Relaxed structures from a DFT study of Rh(C2H4)2Cp adsorbed on Rh(111) precovered with 3.8 NH per nm²

They can include metastable forms and reference structures, such as a clean host or a free molecule. Learned potentials proposed many of the starting structures, and made any amorphous part.

A slab (C9H19N6Rh101), relaxed in rev-vdW-DF2 with the first 50 atoms held:
135
Lattice="13.4753 0 0 -6.7377 11.67 0 0 0 27.5" pbc="T T F"
Rh 0 1.556 6
Rh 2.695 1.556 6
Rh 5.39 1.556 6
Rh 8.085 1.556 6
Rh 10.78 1.556 6
Rh -1.347 3.89 6
Rh 1.348 3.89 6
Rh 4.043 3.89 6
Rh 6.738 3.89 6
Rh 9.433 3.89 6
Rh -2.695 6.224 6
Rh 0 6.224 6
Rh 2.695 6.224 6
Rh 5.39 6.224 6
Rh 8.085 6.224 6
Rh -4.043 8.558 6
Rh -1.347 8.558 6
Rh 1.348 8.558 6
Rh 4.043 8.558 6
Rh 6.738 8.558 6
Rh -5.39 10.892 6
Rh -2.695 10.892 6
Rh 0 10.892 6
Rh 2.695 10.892 6
Rh 5.39 10.892 6
Rh 1.348 0.778 8.2
Rh 4.043 0.778 8.2
Rh 6.738 0.778 8.2
Rh 9.433 0.778 8.2
Rh 12.128 0.778 8.2
Rh 0 3.112 8.2
Rh 2.695 3.112 8.2
Rh 5.39 3.112 8.2
Rh 8.085 3.112 8.2
Rh 10.78 3.112 8.2
Rh -1.347 5.446 8.2
Rh 1.348 5.446 8.2
Rh 4.043 5.446 8.2
Rh 6.738 5.446 8.2
Rh 9.433 5.446 8.2
Rh -2.695 7.78 8.2
Rh 0 7.78 8.2
Rh 2.695 7.78 8.2
Rh 5.39 7.78 8.2
Rh 8.085 7.78 8.2
Rh -4.043 10.114 8.2
Rh -1.347 10.114 8.2
Rh 1.348 10.114 8.2
Rh 4.043 10.114 8.2
Rh 6.738 10.114 8.2
Rh 1.341 2.33 10.332
Rh 6.743 2.333 10.326
Rh -2.693 4.664 10.326
Rh 4.041 7.008 10.329
Rh 8.08 9.338 10.327
Rh 4.04 11.668 10.325
Rh 5.397 0.003 10.367
Rh 8.082 0 10.4
Rh 4.038 2.34 10.371
Rh 9.435 2.331 10.395
Rh 12.128 2.331 10.4
Rh -0.005 4.662 10.372
Rh 2.695 4.665 10.375
Rh 5.381 4.666 10.372
Rh 8.09 4.666 10.369
Rh -1.348 7.002 10.373
Rh 1.351 7.017 10.372
Rh 6.736 7.007 10.372
Rh 9.428 6.999 10.38
Rh -2.695 9.338 10.379
Rh -0.001 9.343 10.372
Rh 2.691 9.332 10.403
Rh 5.387 9.339 10.398
Rh -4.043 11.665 10.38
Rh 6.737 11.668 10.402
Rh 4.037 3.889 12.493
Rh 0.034 6.205 12.51
Rh 8.045 6.203 12.525
Rh -2.68 10.928 12.526
Rh 2.731 1.524 12.63
Rh 10.773 1.549 12.6
Rh 0.018 1.569 12.604
Rh 5.349 1.554 12.615
Rh 8.07 1.583 12.592
Rh -1.359 3.893 12.61
Rh 1.335 3.927 12.627
Rh 6.735 3.938 12.614
Rh 9.439 3.899 12.596
Rh 2.66 6.196 12.619
Rh 5.428 6.208 12.623
Rh -2.701 6.26 12.625
Rh -4.007 8.531 12.619
Rh -1.364 8.526 12.593
Rh 1.305 8.543 12.636
Rh 4.045 8.531 12.592
Rh 6.744 8.566 12.603
Rh -5.389 10.875 12.609
Rh 0.011 10.879 12.595
Rh 2.683 10.89 12.603
Rh 5.39 10.889 12.604
N 1.383 2.347 13.811
N 6.704 2.364 13.805
N -2.702 4.692 13.819
N 4.039 6.962 13.807
N -5.359 9.309 13.819
N 4.046 11.666 13.82
C -0.865 8.59 14.709
H 10.802 0.021 14.847
H 1.373 2.346 14.837
H 6.695 2.422 14.831
H 10.757 4.664 14.846
H 4.062 6.954 14.834
C 0.608 8.398 14.751
H 8.086 9.309 14.845
C 0.172 10.722 14.913
C -1.098 10.021 14.964
H -2.081 10.497 15.006
H 7.057 0.109 15.124
H 1.049 7.454 15.078
H -1.553 7.821 15.071
C 1.191 9.697 15.08
H 2.256 9.883 15.195
Rh -0.096 9.561 16.868
H -2.709 8.944 17.227
H 2.453 10.067 17.649
H -1.971 11.29 17.724
C -1.915 9.127 17.956
H 1.535 7.766 18.069
C 1.526 9.939 18.213
C -1.488 10.442 18.218
C 1.014 8.648 18.452
H -1.775 8.336 18.694
H 1.292 10.761 18.894
H -1.013 10.682 19.173
H 0.392 8.462 19.332

A slab (C9H19N6Rh101), relaxed in rev-vdW-DF2 with the first 50 atoms held:
135
Lattice="13.4753 0 0 -6.7377 11.67 0 0 0 27.5" pbc="T T F"
Rh 0 1.556 6
Rh 2.695 1.556 6
Rh 5.39 1.556 6
Rh 8.085 1.556 6
Rh 10.78 1.556 6
Rh -1.347 3.89 6
Rh 1.348 3.89 6
Rh 4.043 3.89 6
Rh 6.738 3.89 6
Rh 9.433 3.89 6
Rh -2.695 6.224 6
Rh 0 6.224 6
Rh 2.695 6.224 6
Rh 5.39 6.224 6
Rh 8.085 6.224 6
Rh -4.043 8.558 6
Rh -1.347 8.558 6
Rh 1.348 8.558 6
Rh 4.043 8.558 6
Rh 6.738 8.558 6
Rh -5.39 10.892 6
Rh -2.695 10.892 6
Rh 0 10.892 6
Rh 2.695 10.892 6
Rh 5.39 10.892 6
Rh 1.348 0.778 8.2
Rh 4.043 0.778 8.2
Rh 6.738 0.778 8.2
Rh 9.433 0.778 8.2
Rh 12.128 0.778 8.2
Rh 0 3.112 8.2
Rh 2.695 3.112 8.2
Rh 5.39 3.112 8.2
Rh 8.085 3.112 8.2
Rh 10.78 3.112 8.2
Rh -1.347 5.446 8.2
Rh 1.348 5.446 8.2
Rh 4.043 5.446 8.2
Rh 6.738 5.446 8.2
Rh 9.433 5.446 8.2
Rh -2.695 7.78 8.2
Rh 0 7.78 8.2
Rh 2.695 7.78 8.2
Rh 5.39 7.78 8.2
Rh 8.085 7.78 8.2
Rh -4.043 10.114 8.2
Rh -1.347 10.114 8.2
Rh 1.348 10.114 8.2
Rh 4.043 10.114 8.2
Rh 6.738 10.114 8.2
Rh 2.7 0 10.347
Rh -1.346 2.33 10.35
Rh 6.739 2.335 10.327
Rh 2.692 4.666 10.327
Rh 5.39 9.338 10.332
Rh 5.408 0.002 10.373
Rh 8.075 0.007 10.379
Rh 10.779 0.008 10.373
Rh 13.47 -0.001 10.383
Rh 1.347 2.335 10.389
Rh 4.037 2.339 10.393
Rh 9.435 2.342 10.397
Rh -2.688 4.662 10.365
Rh 0.001 4.665 10.367
Rh 5.38 4.66 10.373
Rh 8.084 4.662 10.366
Rh -1.355 7.008 10.379
Rh 1.345 7 10.371
Rh 4.049 7 10.379
Rh 6.732 7.002 10.373
Rh 9.429 7.002 10.351
Rh -2.686 9.327 10.368
Rh -0.002 9.334 10.378
Rh 2.696 9.34 10.371
Rh 8.077 9.345 10.373
Rh -0.06 6.203 12.502
Rh 5.439 6.203 12.516
Rh -4.062 8.604 12.52
Rh -2.667 10.876 12.498
Rh 2.686 10.934 12.511
Rh 2.716 1.523 12.616
Rh 5.356 1.549 12.586
Rh 10.753 1.54 12.616
Rh 8.107 1.554 12.612
Rh -1.314 3.886 12.61
Rh 1.352 3.944 12.603
Rh 4.027 3.889 12.597
Rh 6.694 3.901 12.615
Rh 9.43 3.919 12.598
Rh -2.694 6.231 12.621
Rh 8.059 6.237 12.641
Rh 2.699 6.265 12.628
Rh 1.378 8.536 12.551
Rh 4.011 8.526 12.629
Rh 6.791 8.54 12.613
Rh 5.351 10.848 12.6
Rh -5.358 10.88 12.616
Rh 0.009 1.542 12.723
Rh -1.366 8.534 12.683
Rh -0.001 10.856 12.694
N 6.726 2.321 13.798
N 12.052 2.362 13.85
N 2.71 4.697 13.823
N 9.426 5.469 13.841
N 5.402 9.28 13.805
N 1.417 0.727 13.874
H 6.721 2.364 14.825
H 2.716 4.67 14.849
C -0.53 8.219 14.762
C -1.5 9.305 14.812
H 5.422 9.279 14.832
C 0.667 10.287 14.753
C -0.761 10.583 14.792
H 1.436 0.7 14.9
H 12.002 2.4 14.875
H 9.419 5.459 14.867
C 0.806 8.827 14.864
H -0.737 7.177 15.008
H 1.747 8.286 14.995
H 1.461 10.984 15.021
H -2.55 9.216 15.086
H -1.209 11.535 15.073
Rh -0.158 9.356 16.771
H 1.501 7.294 17.242
H -1.828 11.34 17.509
H 2.385 9.625 17.591
C 0.984 7.982 17.917
H -2.59 8.975 17.875
C 1.477 9.297 18.106
C -1.222 10.653 18.108
C -1.646 9.326 18.303
H 0.407 7.491 18.703
H -0.559 11.137 18.828
H 1.28 9.82 19.046
H -1.315 8.772 19.185

A slab (C9H19N6Rh101), relaxed in rev-vdW-DF2 with the first 50 atoms held:
135
Lattice="13.4753 0 0 -6.7377 11.67 0 0 0 27.5" pbc="T T F"
Rh 0 1.556 6
Rh 2.695 1.556 6
Rh 5.39 1.556 6
Rh 8.085 1.556 6
Rh 10.78 1.556 6
Rh -1.347 3.89 6
Rh 1.348 3.89 6
Rh 4.043 3.89 6
Rh 6.738 3.89 6
Rh 9.433 3.89 6
Rh -2.695 6.224 6
Rh 0 6.224 6
Rh 2.695 6.224 6
Rh 5.39 6.224 6
Rh 8.085 6.224 6
Rh -4.043 8.558 6
Rh -1.347 8.558 6
Rh 1.348 8.558 6
Rh 4.043 8.558 6
Rh 6.738 8.558 6
Rh -5.39 10.892 6
Rh -2.695 10.892 6
Rh 0 10.892 6
Rh 2.695 10.892 6
Rh 5.39 10.892 6
Rh 1.348 0.778 8.2
Rh 4.043 0.778 8.2
Rh 6.738 0.778 8.2
Rh 9.433 0.778 8.2
Rh 12.128 0.778 8.2
Rh 0 3.112 8.2
Rh 2.695 3.112 8.2
Rh 5.39 3.112 8.2
Rh 8.085 3.112 8.2
Rh 10.78 3.112 8.2
Rh -1.347 5.446 8.2
Rh 1.348 5.446 8.2
Rh 4.043 5.446 8.2
Rh 6.738 5.446 8.2
Rh 9.433 5.446 8.2
Rh -2.695 7.78 8.2
Rh 0 7.78 8.2
Rh 2.695 7.78 8.2
Rh 5.39 7.78 8.2
Rh 8.085 7.78 8.2
Rh -4.043 10.114 8.2
Rh -1.347 10.114 8.2
Rh 1.348 10.114 8.2
Rh 4.043 10.114 8.2
Rh 6.738 10.114 8.2
Rh 5.388 0 10.327
Rh 1.352 2.333 10.332
Rh 8.082 4.67 10.327
Rh -1.35 7.004 10.327
Rh 4.045 6.998 10.329
Rh -5.391 9.335 10.325
Rh 2.694 0.001 10.396
Rh 8.088 0.006 10.391
Rh 10.774 0.006 10.37
Rh -1.347 2.338 10.37
Rh 4.044 2.33 10.375
Rh 6.755 2.325 10.394
Rh 9.429 2.337 10.373
Rh -2.697 4.676 10.369
Rh -0.003 4.663 10.373
Rh 2.7 4.664 10.38
Rh 5.393 4.667 10.374
Rh 1.348 7.005 10.373
Rh 6.736 7.002 10.396
Rh 9.43 7.005 10.4
Rh -2.699 9.336 10.399
Rh -0.006 9.335 10.369
Rh 2.693 9.341 10.383
Rh 5.392 9.339 10.383
Rh 6.737 11.668 10.386
Rh -1.377 3.88 12.508
Rh 4.08 3.867 12.526
Rh 1.337 8.58 12.508
Rh 5.371 10.906 12.53
Rh -0.023 1.542 12.611
Rh 8.137 1.526 12.597
Rh 2.678 1.562 12.602
Rh 5.38 1.599 12.626
Rh 10.792 1.585 12.598
Rh 1.343 3.935 12.634
Rh 6.698 3.876 12.628
Rh 9.465 3.898 12.591
Rh -2.688 6.234 12.601
Rh 0.046 6.195 12.63
Rh 2.652 6.199 12.636
Rh 5.379 6.228 12.6
Rh 8.075 6.207 12.599
Rh -1.355 8.542 12.603
Rh -4.047 8.558 12.608
Rh 4.048 8.56 12.593
Rh 6.738 8.56 12.605
Rh -5.395 10.887 12.606
Rh -2.692 10.908 12.596
Rh -0.009 10.857 12.587
Rh 2.682 10.842 12.667
N 5.405 0.019 13.806
N 1.325 2.353 13.811
N 8.092 4.634 13.806
N -1.318 6.98 13.815
N 4.019 6.998 13.812
N 8.083 9.335 13.827
C 8.858 1.231 14.656
C 10.312 1.549 14.722
H 5.369 0.013 14.833
H 1.335 2.334 14.837
H 8.099 4.664 14.833
H -1.337 6.988 14.842
H 4.046 6.988 14.839
H -5.382 9.326 14.853
C 3.352 10.866 14.924
C 2.021 11.441 14.87
H 1.092 10.89 15.008
C 11.008 0.307 15.099
H 8.102 1.917 15.062
H 10.658 2.523 15.077
H 3.587 9.822 15.121
H 12.092 0.213 15.185
Rh 9.744 0.359 16.846
H 7.143 1.012 17.264
H 5.539 11.395 17.568
H 1.118 10.317 17.732
C 7.947 0.808 17.977
H 11.472 2.065 18.018
C 4.627 11.562 18.147
C 1.617 11.157 18.224
C 10.915 1.206 18.403
H 8.115 1.593 18.717
H 4.371 10.748 18.83
H 2.109 10.903 19.167
H 10.323 1.414 19.299

A slab (C9H19N6Rh101), relaxed in rev-vdW-DF2 with the first 50 atoms held:
135
Lattice="13.4753 0 0 -6.7377 11.67 0 0 0 27.5" pbc="T T F"
Rh 0 1.556 6
Rh 2.695 1.556 6
Rh 5.39 1.556 6
Rh 8.085 1.556 6
Rh 10.78 1.556 6
Rh -1.347 3.89 6
Rh 1.348 3.89 6
Rh 4.043 3.89 6
Rh 6.738 3.89 6
Rh 9.433 3.89 6
Rh -2.695 6.224 6
Rh 0 6.224 6
Rh 2.695 6.224 6
Rh 5.39 6.224 6
Rh 8.085 6.224 6
Rh -4.043 8.558 6
Rh -1.347 8.558 6
Rh 1.348 8.558 6
Rh 4.043 8.558 6
Rh 6.738 8.558 6
Rh -5.39 10.892 6
Rh -2.695 10.892 6
Rh 0 10.892 6
Rh 2.695 10.892 6
Rh 5.39 10.892 6
Rh 1.348 0.778 8.2
Rh 4.043 0.778 8.2
Rh 6.738 0.778 8.2
Rh 9.433 0.778 8.2
Rh 12.128 0.778 8.2
Rh 0 3.112 8.2
Rh 2.695 3.112 8.2
Rh 5.39 3.112 8.2
Rh 8.085 3.112 8.2
Rh 10.78 3.112 8.2
Rh -1.347 5.446 8.2
Rh 1.348 5.446 8.2
Rh 4.043 5.446 8.2
Rh 6.738 5.446 8.2
Rh 9.433 5.446 8.2
Rh -2.695 7.78 8.2
Rh 0 7.78 8.2
Rh 2.695 7.78 8.2
Rh 5.39 7.78 8.2
Rh 8.085 7.78 8.2
Rh -4.043 10.114 8.2
Rh -1.347 10.114 8.2
Rh 1.348 10.114 8.2
Rh 4.043 10.114 8.2
Rh 6.738 10.114 8.2
Rh 5.385 0.004 10.323
Rh 1.35 2.337 10.324
Rh -2.69 4.664 10.329
Rh 5.385 4.667 10.333
Rh 1.349 6.997 10.323
Rh -5.391 9.342 10.33
Rh 2.693 0.005 10.397
Rh 8.083 0 10.382
Rh 4.043 2.335 10.402
Rh 6.739 2.333 10.379
Rh 9.444 2.33 10.369
Rh 12.124 2.334 10.393
Rh 0.003 4.665 10.397
Rh 2.696 4.668 10.402
Rh 8.084 4.674 10.374
Rh -1.344 6.997 10.37
Rh 4.041 7.006 10.379
Rh 6.74 7 10.376
Rh 9.426 6.999 10.375
Rh -2.699 9.342 10.371
Rh -0.008 9.331 10.378
Rh 2.692 9.336 10.383
Rh 5.393 9.351 10.372
Rh 4.036 11.666 10.371
Rh 6.737 11.667 10.392
Rh 8.106 1.599 12.527
Rh 8.08 6.225 12.498
Rh -1.392 8.534 12.524
Rh 4.083 8.559 12.525
Rh 5.392 1.543 12.61
Rh 10.802 1.531 12.611
Rh -0.008 1.558 12.59
Rh 2.695 1.56 12.608
Rh -1.357 3.911 12.597
Rh 1.343 3.887 12.606
Rh 4.062 3.909 12.603
Rh 6.774 3.862 12.629
Rh 9.396 3.883 12.616
Rh 0.01 6.236 12.598
Rh 2.687 6.235 12.612
Rh -2.696 6.264 12.623
Rh 5.38 6.271 12.632
Rh -4.003 8.543 12.625
Rh 6.706 8.537 12.618
Rh 1.335 8.589 12.609
Rh -5.383 10.871 12.593
Rh -2.687 10.904 12.599
Rh 0.021 10.87 12.605
Rh 2.655 10.872 12.599
Rh 5.381 10.928 12.612
N 1.339 2.327 13.821
N 5.427 4.686 13.811
N 10.751 4.681 13.807
N 1.344 7.033 13.822
N 8.084 9.301 13.807
N -1.32 11.65 13.821
C 11.042 1.002 14.712
C 5.05 11.378 14.714
H 1.345 2.336 14.848
H 5.42 4.683 14.837
H 10.748 4.709 14.834
H 1.324 7.006 14.848
H 8.104 9.289 14.834
H -1.353 11.65 14.847
C 2.727 10.901 14.903
C 9.643 0.668 15.021
C 4.061 10.333 15.016
H 8.83 1.397 15.086
H 11.506 1.914 15.099
H 4.287 9.265 15.072
H 1.798 10.364 15.097
H 6.072 11.323 15.102
Rh 3.718 11.474 16.866
H 10.093 2.437 17.393
H 4.166 8.874 17.498
H 8.161 0.886 17.776
H 5.997 10.523 17.987
C 10.203 1.582 18.067
C 3.967 9.752 18.119
C 9.122 0.703 18.265
C 4.994 10.673 18.397
H 10.984 1.687 18.822
H 3.122 9.645 18.803
H 9.06 0.113 19.184
H 4.959 11.272 19.309

A slab (C9H19N6Rh101), relaxed in rev-vdW-DF2 with the first 50 atoms held:
135
Lattice="13.4753 0 0 -6.7377 11.67 0 0 0 27.5" pbc="T T F"
Rh 0 1.556 6
Rh 2.695 1.556 6
Rh 5.39 1.556 6
Rh 8.085 1.556 6
Rh 10.78 1.556 6
Rh -1.347 3.89 6
Rh 1.348 3.89 6
Rh 4.043 3.89 6
Rh 6.738 3.89 6
Rh 9.433 3.89 6
Rh -2.695 6.224 6
Rh 0 6.224 6
Rh 2.695 6.224 6
Rh 5.39 6.224 6
Rh 8.085 6.224 6
Rh -4.043 8.558 6
Rh -1.347 8.558 6
Rh 1.348 8.558 6
Rh 4.043 8.558 6
Rh 6.738 8.558 6
Rh -5.39 10.892 6
Rh -2.695 10.892 6
Rh 0 10.892 6
Rh 2.695 10.892 6
Rh 5.39 10.892 6
Rh 1.348 0.778 8.2
Rh 4.043 0.778 8.2
Rh 6.738 0.778 8.2
Rh 9.433 0.778 8.2
Rh 12.128 0.778 8.2
Rh 0 3.112 8.2
Rh 2.695 3.112 8.2
Rh 5.39 3.112 8.2
Rh 8.085 3.112 8.2
Rh 10.78 3.112 8.2
Rh -1.347 5.446 8.2
Rh 1.348 5.446 8.2
Rh 4.043 5.446 8.2
Rh 6.738 5.446 8.2
Rh 9.433 5.446 8.2
Rh -2.695 7.78 8.2
Rh 0 7.78 8.2
Rh 2.695 7.78 8.2
Rh 5.39 7.78 8.2
Rh 8.085 7.78 8.2
Rh -4.043 10.114 8.2
Rh -1.347 10.114 8.2
Rh 1.348 10.114 8.2
Rh 4.043 10.114 8.2
Rh 6.738 10.114 8.2
Rh 9.431 2.335 10.333
Rh 5.389 4.671 10.329
Rh -0.002 9.336 10.337
Rh 5.392 9.334 10.335
Rh -4.045 11.669 10.329
Rh 1.346 2.324 10.366
Rh 4.048 2.331 10.384
Rh 6.736 2.34 10.366
Rh 12.12 2.342 10.367
Rh 0.002 4.668 10.352
Rh 2.703 4.675 10.366
Rh 8.077 4.667 10.375
Rh 10.779 4.665 10.366
Rh -4.042 7.002 10.357
Rh -1.346 7.007 10.37
Rh 1.338 7.006 10.37
Rh 4.045 7.003 10.377
Rh 6.732 7.002 10.388
Rh -5.392 9.34 10.388
Rh -2.697 9.343 10.378
Rh 2.692 9.338 10.378
Rh -6.738 11.668 10.377
Rh -1.351 11.668 10.37
Rh 1.353 11.665 10.373
Rh 4.038 11.668 10.377
Rh 5.424 1.536 12.526
Rh -0.046 1.586 12.533
Rh 1.398 3.861 12.538
Rh 2.646 6.248 12.532
Rh 8.133 6.237 12.535
Rh -4.03 8.51 12.533
Rh 2.695 10.891 12.499
Rh 8.036 1.539 12.611
Rh 10.823 1.55 12.611
Rh 2.685 1.604 12.635
Rh -1.31 3.89 12.618
Rh 3.997 3.874 12.637
Rh 6.726 3.898 12.598
Rh 9.39 3.906 12.611
Rh -2.706 6.23 12.648
Rh 0.019 6.194 12.62
Rh 5.381 6.217 12.607
Rh 1.37 8.526 12.622
Rh 4.014 8.532 12.623
Rh 6.776 8.536 12.623
Rh -1.375 8.592 12.618
Rh -5.389 10.903 12.604
Rh -2.708 10.897 12.602
Rh -0.01 10.935 12.63
Rh 5.399 10.925 12.622
N 2.693 0.024 13.812
N 9.428 2.311 13.76
N 5.371 4.655 13.813
N -1.341 5.443 13.837
N 0.021 9.346 13.804
N 5.392 9.331 13.795
H 2.697 0.017 14.839
H 9.415 2.307 14.809
H 5.388 4.648 14.841
H 0.014 9.33 14.831
H 5.387 9.318 14.823
H -1.345 5.432 14.864
H 1.856 11.485 15.26
H 11.234 0.242 15.545
H 7.947 3.918 15.793
H 7.026 2.339 15.913
H 11.473 3.187 15.892
H 10.068 4.371 15.923
C 2.382 11.626 16.206
C 10.51 0.178 16.357
C 7.691 3.052 16.41
C 10.632 3.601 16.459
Rh 9.394 2.009 17.175
C 8.523 0.003 17.516
H 0.728 11.531 17.732
C 10.78 0.346 17.761
C 7.72 3.147 17.825
C 10.644 3.587 17.876
H 11.761 0.527 18.196
H 7.996 4.09 18.3
H 7.061 2.518 18.43
H 11.502 3.168 18.409
H 10.101 4.351 18.435
C 9.562 0.183 18.486
H 9.441 0.212 19.565
